Relaxed crystal structures

Al2Ti3O5 (C2/m), relaxed in r2SCAN+U:
{"group": "C2/m", "cell": {"a": 5.035, "b": 2.884, "c": 14.761, "beta": 90.35}, "sites": [["Al", "4i", 0.3295, 0, 0.7978], ["Ti", "2a", 0, 0, 0], ["Ti", "4i", 0.3415, 0, 0.4036], ["O", "2c", 0, 0, 0.5], ["O", "4i", 0.003, 0, 0.1358], ["O", "4i", 0.3377, 0, 0.265]]}

Al2Ti3O5 (P1), relaxed in r2SCAN+U:
{"group": "P1", "cell": {"a": 4.938, "b": 4.946, "c": 19.012, "alpha": 90.16, "beta": 90.55, "gamma": 119.72}, "sites": [["Al", "1a", 0, 0, 0], ["Al", "1a", 0.0056, 0.0055, 0.1349], ["Al", "1a", 0.0185, 0.0144, 0.3359], ["Al", "1a", 0.3385, 0.6705, 0.1036], ["Al", "1a", 0.3461, 0.6775, 0.2454], ["Al", "1a", 0.6663, 0.3342, 0.0131], ["Al", "1a", 0.6767, 0.3409, 0.2139], ["Al", "1a", 0.686, 0.3489, 0.349], ["Ti", "1a", 0.0447, 0.0345, 0.7524], ["Ti", "1a", 0.0554, 0.6895, 0.475], ["Ti", "1a", 0.0614, 0.3866, 0.6029], ["Ti", "1a", 0.3345, 0.3411, 0.872], ["Ti", "1a", 0.357, 0.3785, 0.4749], ["Ti", "1a", 0.3701, 0.0116, 0.6026], ["Ti", "1a", 0.3837, 0.7065, 0.7469], ["Ti", "1a", 0.6345, 0.9807, 0.8743], ["Ti", "1a", 0.6666, 0.991, 0.4746], ["Ti", "1a", 0.6838, 0.6948, 0.6019], ["Ti", "1a", 0.7209, 0.3703, 0.7479], ["Ti", "1a", 0.9969, 0.6459, 0.874], ["O", "1a", 0.0016, 0.6949, 0.063], ["O", "1a", 0.0269, 0.0282, 0.5383], ["O", "1a", 0.0381, 0.3701, 0.1752], ["O", "1a", 0.0392, 0.702, 0.673], ["O", "1a", 0.3109, 0.309, 0.0631], ["O", "1a", 0.3364, 0.0375, 0.9488], ["O", "1a", 0.3412, 0.9771, 0.1752], ["O", "1a", 0.3515, 0.0475, 0.4015], ["O", "1a", 0.3739, 0.3441, 0.2873], ["O", "1a", 0.3765, 0.3646, 0.6738], ["O", "1a", 0.6455, 0.6734, 0.1751], ["O", "1a", 0.6841, 0.0392, 0.287], ["O", "1a", 0.696, 0.6592, 0.9485], ["O", "1a", 0.6968, 0.0042, 0.0633], ["O", "1a", 0.7025, 0.3536, 0.5377], ["O", "1a", 0.7172, 0.0373, 0.6727], ["O", "1a", 0.7237, 0.6888, 0.4017], ["O", "1a", 0.9569, 0.2968, 0.9486], ["O", "1a", 0.989, 0.311, 0.4013], ["O", "1a", 0.9891, 0.6546, 0.2875]]}

Al2Ti3O5 (P-1), relaxed in r2SCAN+U:
{"group": "P-1", "cell": {"a": 2.891, "b": 6.107, "c": 23.603, "alpha": 90.63, "beta": 90.45, "gamma": 90.21}, "sites": [["Al", "2i", 0.213, 0.3802, 0.0521], ["Al", "2i", 0.2422, 0.8752, 0.1638], ["Al", "2i", 0.2564, 0.1167, 0.9568], ["Al", "2i", 0.2673, 0.6217, 0.828], ["Ti", "2i", 0.2384, 0.1098, 0.2707], ["Ti", "2i", 0.2451, 0.6518, 0.2711], ["Ti", "2i", 0.2471, 0.6155, 0.629], ["Ti", "2i", 0.255, 0.155, 0.4563], ["Ti", "2i", 0.2571, 0.6249, 0.4571], ["Ti", "2i", 0.2595, 0.1156, 0.6463], ["O", "2i", 0.2271, 0.6632, 0.0245], ["O", "2i", 0.2337, 0.1772, 0.1824], ["O", "2i", 0.2349, 0.5774, 0.1846], ["O", "2i", 0.247, 0.6374, 0.3636], ["O", "2i", 0.2482, 0.082, 0.0384], ["O", "2i", 0.2484, 0.1319, 0.3638], ["O", "2i", 0.2544, 0.1116, 0.5495], ["O", "2i", 0.2547, 0.6191, 0.7257], ["O", "2i", 0.2605, 0.1334, 0.8805], ["O", "2i", 0.2799, 0.6094, 0.904]]}

Al2O3 (C2/m), relaxed in r2SCAN+U:
{"group": "C2/m", "cell": {"a": 10.58, "b": 2.857, "c": 6.067, "beta": 105.83}, "sites": [["Al", "4i", 0.1289, 0, 0.3211], ["Al", "4i", 0.65, 0, 0.8313], ["O", "4i", 0.1968, 0, 0.6362], ["O", "4i", 0.1592, 0, 0.0363], ["O", "4i", 0.5251, 0, 0.2862]]}

Al2Ti3O5 (P-3), no spin, relaxed in r2SCAN+U:
{"group": "P-3", "cell": {"a": 4.964, "c": 30.087}, "sites": [["Al", "2d", "1/3", "2/3", 0.0092], ["Al", "2d", "2/3", "1/3", 0.0785], ["Al", "2c", 0, 0, 0.0624], ["Al", "6g", 0.6667, 0.0002, 0.4621], ["Ti", "2c", 0, 0, 0.1535], ["Ti", "2d", "1/3", "2/3", 0.1399], ["Ti", "2d", "1/3", "2/3", 0.2285], ["Ti", "2d", "2/3", "1/3", 0.2204], ["Ti", "2d", "2/3", "1/3", 0.305], ["Ti", "2c", 0, 0, 0.302], ["Ti", "6g", 0.3336, -0.0055, 0.3875], ["O", "6g", 0.3617, 0.3335, 0.0353], ["O", "6g", 0.3122, 0.015, 0.1061], ["O", "6g", 0.0178, 0.6647, 0.1841], ["O", "6g", 0.9865, 0.3262, 0.2636], ["O", "6g", 0.6731, 0.0021, 0.3433]]}

Al2Ti3O5 (P-1), relaxed in r2SCAN+U:
{"group": "P-1", "cell": {"a": 4.946, "b": 4.991, "c": 30.106, "alpha": 90.11, "beta": 89.58, "gamma": 119.49}, "sites": [["Al", "2i", 0.3337, 0.6675, 0.0087], ["Al", "2i", 0.6627, 0.3305, 0.079], ["Al", "2i", -0.0005, -0.0004, 0.0624], ["Al", "2i", 0.0051, 0.0026, 0.1512], ["Al", "2i", 0.0063, 0.6589, 0.4624], ["Al", "2i", 0.3511, 0.3402, 0.4624], ["Ti", "2i", 0.6973, 0.0023, 0.4609], ["Ti", "2i", 0.333, 0.6597, 0.1343], ["Ti", "2i", 0.3356, 0.6476, 0.2276], ["Ti", "2i", 0.6787, 0.3336, 0.2121], ["Ti", "2i", 0.6765, 0.3319, 0.3054], ["Ti", "2i", 0.0246, -0.0085, 0.2968], ["Ti", "2i", 0.3318, -0.0129, 0.3877], ["Ti", "2i", 0.0224, 0.338, 0.3867], ["Ti", "2i", 0.6694, 0.662, 0.3861], ["O", "2i", 0.3622, 0.3369, 0.0354], ["O", "2i", 0.6646, 0.026, 0.0352], ["O", "2i", 0.971, 0.6358, 0.0356], ["O", "2i", 0.2993, 0.0211, 0.1056], ["O", "2i", 0.9673, 0.278, 0.1068], ["O", "2i", 0.7097, 0.6908, 0.1069], ["O", "2i", 0.0403, 0.6918, 0.1797], ["O", "2i", 0.3168, 0.3371, 0.1797], ["O", "2i", 0.6629, 0.9714, 0.1822], ["O", "2i", 0.9955, 0.3299, 0.2607], ["O", "2i", 0.6824, 0.6317, 0.2607], ["O", "2i", 0.3665, 0.0203, 0.2603], ["O", "2i", 0.6966, 0.0104, 0.3409], ["O", "2i", 1.012, 0.6693, 0.343], ["O", "2i", 0.3366, 0.3185, 0.3435]]}

Al2Ti3O5 (P-1), relaxed in r2SCAN+U:
{"group": "P-1", "cell": {"a": 4.92, "b": 4.926, "c": 30.548, "alpha": 89.79, "beta": 90.56, "gamma": 119.72}, "sites": [["Al", "2i", 0.3339, 0.6674, 0.0085], ["Al", "2i", 0.6713, 0.3346, 0.0783], ["Al", "2i", 0.0042, 0.0007, 0.0611], ["Al", "2i", 0.0114, 0.0015, 0.1473], ["Al", "2i", 0.3407, 0.6664, 0.1318], ["Al", "2i", 0.7124, 0.0012, 0.4546], ["Ti", "2i", 0.0478, 0.672, 0.4606], ["Ti", "2i", 0.3786, 0.3306, 0.4605], ["Ti", "2i", 0.3471, 0.6492, 0.2225], ["Ti", "2i", 0.6899, 0.3374, 0.2063], ["Ti", "2i", 0.6976, 0.339, 0.2987], ["Ti", "2i", 0.0489, -0.0023, 0.2919], ["Ti", "2i", 0.3828, -0.0023, 0.3809], ["Ti", "2i", 0.0405, 0.3356, 0.3809], ["Ti", "2i", 0.7026, 0.6774, 0.3803], ["O", "2i", 0.3648, 0.3343, 0.035], ["O", "2i", 0.6698, 0.0297, 0.0347], ["O", "2i", 0.973, 0.6382, 0.0349], ["O", "2i", 0.3133, 0.0005, 0.1044], ["O", "2i", 0.005, 0.3057, 0.1047], ["O", "2i", 0.7019, 0.6967, 0.1049], ["O", "2i", 0.056, 0.6913, 0.1747], ["O", "2i", 0.3318, 0.355, 0.1736], ["O", "2i", 0.6612, 0.9665, 0.1759], ["O", "2i", 1.0089, 0.3294, 0.2549], ["O", "2i", 0.7019, 0.644, 0.2549], ["O", "2i", 0.3817, 0.024, 0.2547], ["O", "2i", 0.7214, 0.0144, 0.3347], ["O", "2i", 1.0374, 0.676, 0.3378], ["O", "2i", 0.3667, 0.3283, 0.3383]]}

Al2Ti3O5 (C2/m), relaxed in r2SCAN+U:
{"group": "C2/m", "cell": {"a": 9.169, "b": 4.087, "c": 5.862, "beta": 105.31}, "sites": [["Al", "4i", 0.3337, 0, 0.1548], ["Ti", "4i", 0.3604, 0, 0.6672], ["Ti", "2c", 0, 0, 0.5], ["O", "2b", 0, 0.5, 0], ["O", "4i", 0.1842, 0, 0.339], ["O", "4i", 0.1906, 0, 0.8591]]}

Al2Ti3O5 (P21/m), relaxed in r2SCAN+U:
{"group": "P2_1/m", "cell": {"a": 5.853, "b": 2.973, "c": 23.718, "beta": 90.15}, "sites": [["Al", "2e", 0.1188, 0.25, 0.0711], ["Al", "2e", 0.3657, 0.25, 0.9567], ["Al", "2e", 0.6211, 0.25, 0.1613], ["Al", "2e", 0.8776, 0.25, 0.8108], ["Ti", "2e", 0.3742, 0.25, 0.4446], ["Ti", "2e", 0.3764, 0.25, 0.633], ["Ti", "2e", 0.3756, 0.25, 0.2888], ["Ti", "2e", 0.8698, 0.25, 0.2887], ["Ti", "2e", 0.8746, 0.25, 0.4446], ["Ti", "2e", 0.8765, 0.25, 0.6333], ["O", "2e", 0.3433, 0.25, 0.1943], ["O", "2e", 0.3754, 0.25, 0.5394], ["O", "2e", 0.3774, 0.25, 0.7246], ["O", "2e", 0.3819, 0.25, 0.8789], ["O", "2e", 0.3972, 0.25, 0.0367], ["O", "2e", 0.8404, 0.25, 0.0401], ["O", "2e", 0.8756, 0.25, 0.8888], ["O", "2e", 0.8755, 0.25, 0.5395], ["O", "2e", 0.8777, 0.25, 0.7304], ["O", "2e", 0.9006, 0.25, 0.1938]]}

Ti3O2 (I4/mmm), relaxed in r2SCAN+U:
{"group": "I4/mmm", "cell": {"a": 3.032, "c": 12.339}, "sites": [["Ti", "2a", 0, 0, 0], ["Ti", "4e", 0, 0, 0.3541], ["O", "4e", 0, 0, 0.1746]]}
